Relaxed crystal structures

PtGaSi (P4/nmm), relaxed in r2SCAN:
{"group": "P4/nmm", "origin": 2, "cell": {"a": 4.087, "c": 5.982}, "sites": [["Ga", "2a", 0.75, 0.25, 0], ["Si", "2b", 0.75, 0.25, 0.5], ["Pt", "2c", 0.25, 0.25, 0.2768]]}

PtZnSi (P4/nmm), relaxed in r2SCAN:
{"group": "P4/nmm", "origin": 2, "cell": {"a": 4.178, "c": 5.653}, "sites": [["Zn", "2a", 0.75, 0.25, 0], ["Si", "2b", 0.75, 0.25, 0.5], ["Pt", "2c", 0.25, 0.25, 0.2877]]}

PtCdSi (F-43m), relaxed in r2SCAN:
{"group": "F-43m", "cell": {"a": 6.082}, "sites": [["Cd", "4a", 0, 0, 0], ["Pt", "4c", 0.25, 0.25, 0.25], ["Si", "4b", 0.5, 0.5, 0.5]]}
